Relaxed structures: Fm-3m PbS(110) on P2/c ScTaO4(110)

3 cells of PbS(110) on 2 of ScTaO4(110), with [1-1-2] along [1-10]; the film is strained by +2.3% and −1.0% in the plane and −0.7% along its normal. The learned potential PET-MAD placed the film on the substrate, for up to three pairs of terminations. DFT then relaxed up to 6 Å on each side of the interface, with the rest of the substrate held and the rest of the film rigid, and the same atoms of each slab alone.

The strained slab of Fm-3m PbS(110) alone (33 Pb and 33 S atoms), relaxed in r2SCAN+rVV10:
66
Lattice="-0.1221 7.4342 0 -10.2169 0 0 0 0 34.56" pbc="T T F"
Pb -5.659 0.734 6.935
Pb -9.104 3.214 6.934
Pb -2.334 5.693 6.936
S -0.689 0.437 7
S -4.138 2.913 7.002
S -7.583 5.392 7.004
S -7.495 1.808 8.755
Pb -2.343 1.812 8.822
Pb -5.79 4.289 8.823
S -0.725 4.286 8.755
Pb -9.236 6.768 8.824
S -4.17 6.764 8.756
S -0.74 0.375 11.133
Pb -5.743 0.59 11.104
S -4.185 2.853 11.132
Pb -9.19 3.069 11.104
S -7.632 5.331 11.132
Pb -2.419 5.546 11.104
S -7.513 1.734 13.114
Pb -2.404 1.734 13.114
Pb -5.851 4.212 13.114
S -0.742 4.212 13.114
Pb -9.297 6.69 13.114
S -4.189 6.69 13.114
Pb -5.79 0.494 15.201
S -0.681 0.494 15.201
Pb -9.236 2.973 15.201
S -4.127 2.973 15.201
S -7.574 5.451 15.201
Pb -2.465 5.451 15.201
S -7.513 1.734 17.289
Pb -2.404 1.734 17.289
Pb -5.851 4.212 17.289
S -0.742 4.212 17.289
Pb -9.297 6.69 17.289
S -4.189 6.69 17.289
Pb -5.79 0.494 19.377
S -0.681 0.494 19.377
Pb -9.236 2.973 19.377
S -4.127 2.973 19.377
S -7.574 5.451 19.377
Pb -2.465 5.451 19.377
S -7.513 1.734 21.464
Pb -2.404 1.734 21.464
Pb -5.851 4.212 21.464
S -0.742 4.212 21.464
Pb -9.297 6.69 21.464
S -4.189 6.69 21.464
S -0.643 0.545 23.442
S -4.089 3.023 23.442
S -7.536 5.501 23.442
Pb -5.814 0.456 23.467
Pb -9.261 2.934 23.467
Pb -2.49 5.412 23.467
Pb -2.41 1.724 25.749
Pb -5.856 4.202 25.749
Pb -9.303 6.68 25.749
S -7.553 1.719 25.818
S -0.782 4.197 25.818
S -4.229 6.675 25.818
S -0.766 0.351 27.578
Pb -5.722 0.649 27.65
S -4.212 2.83 27.578
Pb -9.169 3.127 27.65
S -7.658 5.308 27.578
Pb -2.398 5.605 27.65
